Relaxed point defects in Bi2MgO5 (Pbca)

Each is one defect in a periodic cell, named by the atoms that it adds and removes. Nearby atoms may have rearranged, and its site needn't be the most stable one. Unless it was free, the lattice is the bulk crystal's, which may come from another functional.

Au in place of one Mg atom (AuBi32Mg15O80, charge +1), loosely relaxed in r2SCAN:
128
Lattice="-11.0133 0 0 -5.5066 0 10.1166 0 16.0333 0" pbc="T T T"
O -1.333 8.53 0.031
O -9.246 2.195 0.085
O -3.736 2.187 0.084
O -6.558 0.816 0.206
O -1.043 0.815 0.199
O -7.213 8.852 0.202
O -4.367 10.122 0.176
Bi -7.657 6.956 1.175
Au -11.018 9.414 1.241
Bi -11.6 14.983 1.19
Bi -6.09 15.002 1.21
Bi -10.38 3.952 1.32
Bi -2.089 6.85 1.262
Bi -8.789 12.111 1.344
Bi -4.931 3.92 1.359
Bi -3.427 12.019 1.408
Mg -7.984 1.579 1.49
Mg -2.452 1.596 1.475
Mg -5.779 9.608 1.49
O -8.398 5.104 1.873
O -2.968 5.052 1.867
O -10.828 13.122 1.87
O -5.392 13.177 1.983
O -11.993 2.738 2.314
O -6.512 2.676 2.349
O -7.259 10.773 2.292
O -1.904 10.774 2.319
O -7.745 15.812 2.317
O -2.21 15.845 2.313
O -6.141 7.867 2.38
O -11.822 8.158 2.574
O -9.985 10.586 2.56
O -8.873 7.805 2.695
O -3.382 7.776 2.672
O -9.272 2.734 2.791
O -3.75 2.708 2.785
O -4.556 10.738 2.803
O -10.488 15.831 2.779
O -4.952 15.865 2.768
O -11.369 5.447 2.86
O -5.688 5.129 3.114
O -8.183 13.104 3.196
O -2.553 13.165 3.19
Mg -8.481 9.564 3.537
Mg -10.732 1.593 3.619
Mg -5.217 1.591 3.645
Mg -3.017 9.549 3.57
Bi -11.661 11.917 3.601
Bi -7.643 3.964 3.701
Bi -2.167 3.968 3.672
Bi -6.131 11.977 3.739
Bi -4.939 6.942 3.874
Bi -10.444 7.029 3.896
Bi -8.867 14.987 3.908
Bi -3.327 15 3.9
O -9.323 0.811 4.903
O -3.809 0.812 4.915
O -4.416 8.78 4.871
O -9.925 8.873 4.877
O -7.236 10.179 4.945
O -12.019 2.203 5.002
O -6.499 2.212 5.029
O -12.78 10.209 4.998
O -9.279 5.79 5.068
O -3.711 5.776 5.08
O -4.527 13.827 5.118
O -6.546 7.18 5.239
O -10.028 13.825 5.17
O -7.22 15.223 5.234
O -12.032 7.213 5.267
O -12.725 15.226 5.27
Bi -11.557 9.084 6.239
Bi -6.047 9.054 6.21
Bi -13.191 1.048 6.261
Bi -7.689 1.04 6.254
Bi -14.384 12.083 6.417
Bi -8.89 12.088 6.428
Bi -10.416 4.019 6.454
Bi -4.895 4.042 6.463
Mg -13.478 6.413 6.501
Mg -7.973 6.407 6.489
Mg -11.312 14.45 6.535
Mg -5.801 14.45 6.51
O -5.35 10.924 6.92
O -13.924 2.895 6.993
O -8.434 2.881 6.98
O -10.849 10.928 6.976
O -7.659 8.193 7.35
O -11.565 0.197 7.389
O -6.058 0.192 7.373
O -12.007 5.306 7.375
O -6.509 5.31 7.383
O -13.136 8.171 7.366
O -12.765 13.327 7.403
O -7.284 13.342 7.363
O -14.312 0.199 7.839
O -8.809 0.191 7.834
O -14.765 5.322 7.81
O -9.257 5.311 7.777
O -10.419 8.238 7.829
O -4.884 8.193 7.755
O -10.018 13.318 7.828
O -4.508 13.335 7.8
O -11.172 2.891 8.243
O -5.667 2.893 8.247
O -13.573 10.899 8.181
O -8.077 10.885 8.227
Mg -10.685 6.443 8.648
Bi -7.656 4.042 8.742
Bi -13.152 4.059 8.745
Mg -5.237 6.451 8.669
Bi -11.623 12.072 8.744
Bi -6.129 12.096 8.737
Mg -14.057 14.446 8.675
Mg -8.557 14.443 8.678
Bi -14.269 9.039 8.874
Bi -8.762 9.028 8.933
Bi -10.435 1.035 8.96
Bi -4.932 1.035 8.954
O -14.779 7.216 9.914
O -9.128 7.172 9.906
O -15.55 10.389 9.934
O -9.987 15.2 9.949
O -15.479 15.208 9.952
O -6.396 5.707 10.115
O -11.915 5.837 10.079
O -12.807 13.816 10.105
O -7.284 13.827 10.068

Au in place of one Mg atom (AuBi32Mg15O80, charge +3), loosely relaxed in r2SCAN:
128
Lattice="-11.0133 0 0 -5.5066 0 10.1166 0 16.0333 0" pbc="T T T"
O -4.563 10.267 0.041
O -7.355 13.818 0.002
O -1.168 0.821 0.137
O -9.333 2.193 0.07
O -6.987 8.566 0.099
O -9.767 10.075 0.118
O -6.667 0.788 0.156
O -4.003 2.447 0.214
O -1.664 8.929 0.166
O -5.999 5.428 0.272
Bi -2.149 6.992 1.18
Bi -6.123 14.992 1.203
Bi -0.652 15.018 1.18
Bi -7.563 6.854 1.255
Au -11.36 9.973 1.298
Bi -8.822 12.125 1.315
Mg -8.037 1.579 1.439
Mg -2.542 1.618 1.45
Bi -10.429 3.935 1.358
Mg -5.787 9.581 1.448
Bi -3.434 12 1.379
Bi -4.913 4.008 1.541
O -3.058 5.082 1.793
O -8.373 5.05 1.876
O -5.349 13.134 1.881
O -10.883 13.206 1.945
O -6.501 2.76 2.227
O -11.491 7.663 2.244
O -7.301 10.744 2.22
O -12.05 2.694 2.271
O -7.716 15.87 2.349
O -2.263 15.868 2.318
O -5.99 7.805 2.352
O -1.847 10.666 2.423
O -8.748 7.763 2.726
O -10.084 10.795 2.651
O -10.479 15.891 2.695
O -9.269 2.696 2.763
O -3.233 7.793 2.805
O -4.535 10.698 2.77
O -4.988 15.833 2.76
O -3.8 2.728 2.855
O -8.134 13.153 3.121
O -11.14 5.031 3.203
O -5.703 5.129 3.189
O -2.586 13.135 3.165
Mg -8.546 9.582 3.512
Mg -5.262 1.545 3.63
Mg -10.769 1.591 3.601
Bi -7.713 3.942 3.734
Bi -2.095 3.945 3.714
Mg -3.045 9.591 3.682
Bi -6.148 11.934 3.691
Bi -11.652 12.13 3.749
Bi -10.387 6.921 3.849
Bi -4.87 6.976 3.932
Bi -8.911 14.996 3.858
Bi -3.367 14.985 3.89
O -9.941 8.823 4.8
O -9.428 0.776 4.922
O -3.843 0.813 4.897
O -6.629 2.156 4.893
O -7.208 10.157 4.894
O -12.062 2.242 4.964
O -4.391 8.806 4.954
O -10.151 13.789 5.028
O -3.656 5.742 5.054
O -9.145 5.771 5.07
O -12.762 10.241 5.06
O -4.553 13.802 5.097
O -12.743 15.235 5.222
O -11.96 7.124 5.255
O -6.487 7.188 5.286
O -7.342 15.177 5.279
Bi -13.22 1.043 6.236
Bi -7.775 1.046 6.227
Bi -11.528 9.038 6.193
Bi -6.054 9.068 6.263
Bi -4.916 4.031 6.392
Bi -10.416 4.133 6.469
Mg -13.433 6.38 6.493
Mg -7.949 6.452 6.52
Bi -14.393 12.023 6.479
Bi -8.856 12.123 6.452
Mg -11.34 14.452 6.501
Mg -5.813 14.46 6.491
O -13.925 2.913 6.944
O -8.456 2.958 6.869
O -10.761 10.868 6.996
O -5.393 10.934 6.965
O -6.114 0.217 7.314
O -13.191 8.183 7.253
O -11.605 0.193 7.362
O -6.498 5.302 7.357
O -7.708 8.263 7.358
O -12.783 13.315 7.37
O -7.265 13.382 7.413
O -12.012 5.379 7.539
O -14.781 5.274 7.723
O -14.362 0.218 7.811
O -9.23 5.353 7.817
O -10.447 8.179 7.804
O -4.514 13.34 7.801
O -10.02 13.391 7.776
O -8.822 0.346 7.939
O -4.941 8.202 7.883
O -11.247 2.892 8.174
O -5.673 2.893 8.172
O -8.102 10.989 8.236
O -13.572 10.838 8.259
Mg -5.188 6.382 8.648
Bi -13.22 4.007 8.716
Bi -7.636 4.054 8.706
Bi -11.615 12.051 8.706
Mg -14.074 14.468 8.656
Mg -8.577 14.518 8.684
Mg -10.651 6.405 8.761
Bi -6.131 12.139 8.762
Bi -5.006 1.035 8.92
Bi -14.201 8.894 8.909
Bi -8.874 9.149 8.882
Bi -10.552 1.087 8.958
O -14.552 6.945 9.837
O -15.562 15.216 9.911
O -6.523 5.808 10.025
O -9.243 7.327 9.951
O -9.994 15.307 9.974
O -7.35 13.819 10.091

Au in place of one Mg atom (AuBi32Mg15O80, charge -1), loosely relaxed in r2SCAN:
128
Lattice="-11.0133 0 0 -5.5066 0 10.1166 0 16.0333 0" pbc="T T T"
O -7.349 13.843 0.017
O -9.237 2.183 0.088
O -3.734 2.175 0.095
O -0.86 5.61 0.056
O -1.258 8.42 0.075
O -6.561 0.828 0.206
O -1.044 0.837 0.202
O -7.253 8.869 0.199
O -4.653 10.427 0.167
Bi -2.131 6.832 1.233
Bi -7.658 6.971 1.173
Bi -11.617 14.986 1.188
Bi -6.106 15.007 1.214
Au -11.012 9.334 1.29
Bi -8.83 12.114 1.333
Bi -4.89 3.943 1.373
Bi -10.385 3.967 1.363
Bi -3.502 11.997 1.384
Mg -7.973 1.599 1.496
Mg -2.451 1.605 1.488
Mg -5.854 9.676 1.506
O -8.394 5.12 1.894
O -10.85 13.136 1.877
O -2.925 5.037 1.966
O -5.414 13.195 1.997
O -11.992 2.723 2.338
O -6.493 2.698 2.332
O -6.097 7.865 2.322
O -7.309 10.803 2.306
O -1.954 10.751 2.326
O -7.731 15.852 2.34
O -2.205 15.86 2.32
O -11.78 8.041 2.606
O -10.008 10.601 2.585
O -8.844 7.799 2.73
O -3.352 7.786 2.718
O -10.478 15.862 2.744
O -4.941 15.88 2.747
O -9.243 2.724 2.803
O -3.743 2.704 2.796
O -4.588 10.757 2.872
O -11.262 5.286 3.011
O -5.666 5.126 3.103
O -8.197 13.149 3.156
O -2.552 13.178 3.221
Mg -10.721 1.602 3.616
Mg -5.217 1.594 3.634
Mg -8.525 9.585 3.558
Mg -3.049 9.569 3.606
Bi -11.696 11.905 3.592
Bi -7.627 3.983 3.697
Bi -2.142 3.951 3.729
Bi -6.173 11.994 3.77
Bi -4.921 6.947 3.867
Bi -10.419 6.985 3.922
Bi -8.884 15.005 3.9
Bi -3.332 15.001 3.891
O -9.331 0.826 4.91
O -3.812 0.817 4.912
O -9.935 8.846 4.88
O -4.423 8.782 4.904
O -7.219 10.189 4.894
O -11.991 2.184 5.023
O -6.489 2.217 5.016
O -12.756 10.189 5.002
O -9.229 5.777 5.094
O -3.71 5.762 5.099
O -4.554 13.842 5.093
O -10.066 13.863 5.13
O -6.52 7.136 5.193
O -7.215 15.25 5.214
O -12.02 7.156 5.275
O -12.732 15.24 5.266
Bi -7.687 1.051 6.245
Bi -6.076 9.048 6.213
Bi -13.192 1.045 6.264
Bi -11.564 9.041 6.259
Bi -10.394 4.025 6.441
Bi -14.398 12.092 6.417
Bi -4.902 4.074 6.475
Mg -13.468 6.396 6.507
Mg -7.953 6.444 6.493
Bi -8.844 12.096 6.46
Mg -11.326 14.443 6.528
Mg -5.787 14.484 6.498
O -5.359 10.934 6.91
O -13.934 2.902 6.969
O -8.415 2.893 6.961
O -10.813 10.897 6.993
O -7.701 8.27 7.221
O -13.223 8.177 7.327
O -7.264 13.436 7.35
O -11.568 0.19 7.395
O -6.039 0.23 7.354
O -12.006 5.279 7.373
O -6.509 5.341 7.418
O -12.78 13.336 7.38
O -8.799 0.212 7.84
O -14.764 5.323 7.836
O -9.246 5.301 7.764
O -10.496 8.167 7.812
O -4.938 8.194 7.804
O -10.027 13.34 7.801
O -4.501 13.37 7.759
O -14.306 0.213 7.852
O -11.158 2.885 8.234
O -13.596 10.892 8.174
O -8.058 11.08 8.22
O -5.668 2.91 8.263
Mg -10.661 6.403 8.681
Mg -5.248 6.447 8.727
Bi -11.608 12.041 8.734
Bi -6.159 12.121 8.727
Mg -14.058 14.441 8.658
Mg -8.569 14.45 8.661
Bi -13.145 4.053 8.752
Bi -7.654 4.053 8.753
Bi -14.312 9.033 8.868
Bi -10.437 1.033 8.963
Bi -4.934 1.046 8.96
Bi -8.846 9.089 8.984
O -14.794 7.204 9.943
O -15.506 15.2 9.93
O -10.007 15.191 9.936
O -11.981 5.818 10.041
O -9.175 6.99 9.988
O -15.577 10.353 9.972
O -7.311 13.858 10.067

Au in place of one Mg atom (AuBi32Mg15O80, atomic moments summing to 0.9 μB), loosely relaxed in r2SCAN:
128
Lattice="-11.0133 0 0 -5.5066 0 10.1166 0 16.0333 0" pbc="T T T"
O -1.316 8.523 0.022
O -9.236 2.184 0.079
O -3.722 2.18 0.076
O -6.553 0.818 0.206
O -1.04 0.813 0.197
O -7.211 8.855 0.189
O -4.384 10.151 0.181
Bi -7.651 6.953 1.17
Au -11.009 9.406 1.241
Bi -11.601 14.98 1.188
Bi -6.09 15 1.208
Bi -10.379 3.956 1.323
Bi -2.078 6.831 1.259
Bi -8.796 12.107 1.34
Bi -4.931 3.911 1.365
Bi -3.437 12.012 1.398
Mg -7.984 1.577 1.492
Mg -2.45 1.593 1.474
Mg -5.788 9.61 1.485
O -2.973 5.015 1.862
O -8.398 5.093 1.879
O -10.828 13.126 1.874
O -5.398 13.176 1.98
O -11.993 2.727 2.314
O -7.266 10.773 2.289
O -1.913 10.773 2.313
O -7.743 15.812 2.316
O -2.207 15.845 2.315
O -6.515 2.662 2.357
O -6.117 7.853 2.355
O -11.806 8.156 2.578
O -9.99 10.593 2.567
O -8.853 7.799 2.705
O -3.366 7.752 2.701
O -9.272 2.726 2.788
O -3.753 2.686 2.781
O -4.561 10.738 2.807
O -10.484 15.836 2.77
O -4.951 15.862 2.766
O -11.368 5.418 2.861
O -5.684 5.106 3.119
O -8.183 13.108 3.193
O -2.556 13.165 3.191
Mg -8.491 9.565 3.543
Mg -10.731 1.594 3.615
Mg -5.218 1.585 3.646
Mg -3.025 9.543 3.569
Bi -11.671 11.905 3.607
Bi -7.642 3.966 3.697
Bi -2.17 3.967 3.662
Bi -6.138 11.972 3.743
Bi -4.934 6.935 3.873
Bi -10.435 7.019 3.894
Bi -8.87 14.987 3.904
Bi -3.326 14.999 3.898
O -9.321 0.811 4.9
O -3.807 0.809 4.916
O -4.424 8.788 4.878
O -9.918 8.87 4.886
O -7.241 10.192 4.934
O -12.008 2.198 5.005
O -6.484 2.206 5.04
O -12.777 10.214 4.979
O -9.268 5.774 5.075
O -3.713 5.763 5.097
O -4.536 13.832 5.109
O -6.548 7.175 5.221
O -10.039 13.831 5.158
O -7.22 15.224 5.231
O -12.023 7.197 5.264
O -12.723 15.228 5.268
Bi -11.558 9.083 6.234
Bi -6.055 9.058 6.208
Bi -7.686 1.041 6.253
Bi -13.186 1.05 6.26
Bi -10.404 4.026 6.449
Bi -14.382 12.081 6.416
Bi -8.882 12.084 6.431
Bi -4.882 4.045 6.454
Mg -13.468 6.41 6.497
Mg -7.965 6.408 6.481
Mg -11.309 14.451 6.534
Mg -5.798 14.452 6.507
O -5.349 10.942 6.914
O -13.917 2.893 6.992
O -8.433 2.878 6.974
O -10.845 10.945 6.965
O -13.156 8.18 7.345
O -7.675 8.205 7.321
O -11.56 0.197 7.388
O -6.054 0.191 7.372
O -12 5.305 7.373
O -6.501 5.308 7.37
O -12.76 13.337 7.4
O -7.278 13.357 7.364
O -14.306 0.198 7.837
O -8.805 0.19 7.832
O -14.757 5.319 7.814
O -9.248 5.313 7.777
O -10.435 8.248 7.844
O -4.905 8.2 7.766
O -10.012 13.329 7.82
O -4.502 13.344 7.791
O -11.166 2.89 8.242
O -5.662 2.89 8.245
O -13.569 10.914 8.174
O -8.073 10.913 8.224
Bi -7.641 4.05 8.746
Mg -10.673 6.446 8.655
Mg -5.228 6.449 8.669
Bi -11.617 12.067 8.733
Bi -6.127 12.094 8.728
Mg -14.054 14.444 8.67
Mg -8.554 14.443 8.675
Bi -13.14 4.066 8.752
Bi -14.279 9.041 8.871
Bi -8.765 9.034 8.938
Bi -10.43 1.037 8.957
Bi -4.927 1.034 8.951
O -14.78 7.207 9.922
O -9.125 7.163 9.916
O -15.547 10.405 9.944
O -15.482 15.202 9.945
O -9.986 15.201 9.946
O -6.387 5.672 10.089
O -11.919 5.824 10.061
O -12.815 13.823 10.108
O -7.294 13.83 10.075

Au in place of one Mg atom (AuBi32Mg15O80, charge +2, atomic moments summing to 0.9 μB), loosely relaxed in r2SCAN:
128
Lattice="-11.0133 0 0 -5.5066 0 10.1166 0 16.0333 0" pbc="T T T"
O -7.33 13.802 0.044
O -3.774 2.144 0.118
O -6.338 5.754 0.08
O -0.846 7.957 0.104
O -7.059 8.746 0.134
O -4.461 10.219 0.09
O -6.578 0.809 0.228
O -1.08 0.801 0.201
O -9.313 2.183 0.157
O -9.676 10.249 0.157
Bi -2.119 6.624 1.241
Bi -7.598 6.949 1.226
Bi -11.621 15.001 1.213
Bi -6.083 15.001 1.222
Bi -5.047 3.837 1.349
Bi -10.361 3.944 1.32
Au -11.233 10.172 1.36
Bi -3.405 12.017 1.413
Bi -8.738 12.215 1.401
Mg -8.023 1.559 1.536
Mg -2.474 1.583 1.491
Mg -5.78 9.62 1.467
O -3.124 4.925 1.793
O -5.327 13.134 1.927
O -8.453 5.195 2.042
O -10.862 13.224 2.037
O -11.997 2.765 2.283
O -7.251 10.809 2.271
O -7.746 15.794 2.326
O -2.238 15.828 2.345
O -6.569 2.627 2.431
O -5.995 7.861 2.372
O -1.791 10.683 2.464
O -11.626 5.723 2.626
O -8.831 7.988 2.578
O -10.467 15.905 2.745
O -3.779 2.642 2.823
O -3.083 7.727 2.764
O -4.485 10.701 2.788
O -10.032 10.879 2.788
O -4.984 15.831 2.804
O -9.298 2.773 2.853
O -5.699 5.112 3.135
O -2.588 13.134 3.201
O -8.087 13.151 3.258
Mg -10.747 1.618 3.635
Mg -8.519 9.668 3.558
Mg -5.255 1.558 3.69
Bi -2.238 3.917 3.654
Mg -3.016 9.548 3.664
Bi -7.654 3.964 3.782
Bi -6.076 11.956 3.753
Bi -11.66 12.184 3.838
Bi -4.881 6.914 3.871
Bi -10.321 7.011 3.905
Bi -8.892 15.013 3.908
Bi -3.361 14.995 3.928
O -9.354 0.803 4.924
O -12.111 2.185 4.946
O -4.384 8.743 4.884
O -9.922 8.95 4.895
O -7.183 10.173 4.937
O -3.866 0.771 4.975
O -3.667 5.729 5.049
O -6.494 2.177 5.097
O -9.25 5.73 5.144
O -12.825 10.294 5.09
O -10.139 13.806 5.077
O -4.567 13.791 5.097
O -12.05 7.273 5.212
O -6.506 7.152 5.266
O -12.755 15.193 5.285
O -7.279 15.187 5.282
Bi -6.03 9.019 6.229
Bi -11.581 9.084 6.218
Bi -13.217 1.041 6.273
Bi -7.714 1.012 6.282
Bi -4.921 4.022 6.444
Bi -8.868 12.072 6.437
Bi -10.433 4.037 6.511
Mg -13.469 6.419 6.477
Mg -7.963 6.385 6.545
Bi -14.363 12.026 6.47
Mg -5.797 14.444 6.513
Mg -11.311 14.456 6.559
O -8.497 2.852 6.935
O -5.339 10.9 6.931
O -13.922 2.898 6.991
O -10.783 10.859 7.05
O -13.173 8.185 7.322
O -11.57 0.211 7.372
O -6.089 0.151 7.414
O -6.536 5.245 7.366
O -12.024 5.351 7.428
O -7.666 8.198 7.388
O -12.758 13.32 7.422
O -7.259 13.322 7.381
O -14.797 5.319 7.763
O -10.456 8.162 7.791
O -4.898 8.2 7.818
O -10.006 13.325 7.798
O -4.507 13.329 7.818
O -14.305 0.2 7.88
O -8.832 0.177 7.862
O -9.267 5.289 7.857
O -5.647 2.856 8.229
O -13.562 10.856 8.217
O -8.106 10.932 8.192
O -11.21 2.899 8.294
Bi -7.662 3.947 8.736
Bi -13.199 4.094 8.737
Mg -10.69 6.421 8.726
Mg -5.26 6.419 8.701
Bi -6.107 12.087 8.717
Mg -14.061 14.435 8.696
Mg -8.548 14.433 8.696
Bi -8.906 9.101 8.831
Bi -11.611 12.047 8.752
Bi -14.221 8.951 8.934
Bi -10.466 1.03 8.969
Bi -4.947 1.011 8.966
O -14.651 7.068 9.87
O -9.109 7.292 9.94
O -10.013 15.175 9.944
O -6.447 5.463 10.04
O -15.495 15.191 9.972
O -6.839 9.298 10.055
O -7.274 13.791 10.091
